Relaxed crystal structures

Ba2YRuO6 (Fm-3m), relaxed in HSE06:
{"group": "Fm-3m", "cell": {"a": 8.32}, "sites": [["Ba", "8c", 0.25, 0.25, 0.25], ["Y", "4a", 0, 0, 0], ["Ru", "4b", 0.5, 0.5, 0.5], ["O", "24e", 0.2666, 0, 0]]}
